Relaxed crystal structures

Dy3Re2B10 (P2/m), relaxed in PBE:
{"group": "P2/m", "cell": {"a": 5.891, "b": 3.658, "c": 7.681, "beta": 101.99}, "sites": [["Dy", "1a", 0, 0, 0], ["Dy", "2m", 0.5651, 0, 0.2509], ["Re", "2m", 0.106, 0, 0.3747], ["B", "2n", 0.8921, 0.5, 0.2054], ["B", "2n", 0.2123, 0.5, 0.215], ["B", "2n", 0.3393, 0.5, 0.0026], ["B", "2n", 0.8642, 0.5, 0.4268], ["B", "2n", 0.3538, 0.5, 0.4503]]}

DyMoB3 (P21/m), relaxed in PBE:
{"group": "P2_1/m", "cell": {"a": 5.445, "b": 3.163, "c": 6.845, "beta": 102.07}, "sites": [["Dy", "2e", 0.325, 0.75, 0.2905], ["Mo", "2e", 0.8114, 0.25, 0.2193], ["B", "2e", 0.0873, 0.25, 1.0041], ["B", "2e", 0.4165, 0.25, 1.0061], ["B", "2e", 0.9206, 0.75, 0.4748]]}

DyReB3 (P21/m), relaxed in PBE:
{"group": "P2_1/m", "cell": {"a": 5.396, "b": 3.15, "c": 6.742, "beta": 102.73}, "sites": [["Dy", "2e", 0.3285, 0.75, 0.2945], ["Re", "2e", 0.816, 0.25, 0.2231], ["B", "2e", 0.0901, 0.25, 0.0062], ["B", "2e", 0.4168, 0.25, 0.0093], ["B", "2e", 0.9118, 0.75, 0.4769]]}

DyCo2B2 (I4/mmm), relaxed in PBE:
{"group": "I4/mmm", "cell": {"a": 3.545, "c": 9.392}, "sites": [["Dy", "2a", 0, 0, 0], ["Co", "4d", 0, 0.5, 0.25], ["B", "4e", 0, 0, 0.3486]]}

DyRu2B2 (Fddd), relaxed in PBE:
{"group": "Fddd", "origin": 1, "cell": {"a": 6.632, "b": 8.924, "c": 9.714}, "sites": [["Dy", "8a", 0, 0, 0], ["Ru", "16g", 0, 0, 0.3614], ["B", "16f", 0, 0.3106, 0]]}

NdRu2B2 (Fddd), no spin, relaxed in PBE:
{"group": "Fddd", "origin": 1, "cell": {"a": 6.539, "b": 9.147, "c": 9.99}, "sites": [["Nd", "8a", 0, 0, 0], ["Ru", "16g", 0, 0, 0.3634], ["B", "16f", 0, 0.3174, 0]]}

DyWB3 (P21/m), relaxed in PBE:
{"group": "P2_1/m", "cell": {"a": 5.452, "b": 3.162, "c": 6.835, "beta": 102.31}, "sites": [["Dy", "2e", 0.3265, 0.75, 0.2921], ["W", "2e", 0.8122, 0.25, 0.2194], ["B", "2e", 0.0875, 0.25, 0.0055], ["B", "2e", 0.4167, 0.25, 0.007], ["B", "2e", 0.9167, 0.75, 0.4748]]}
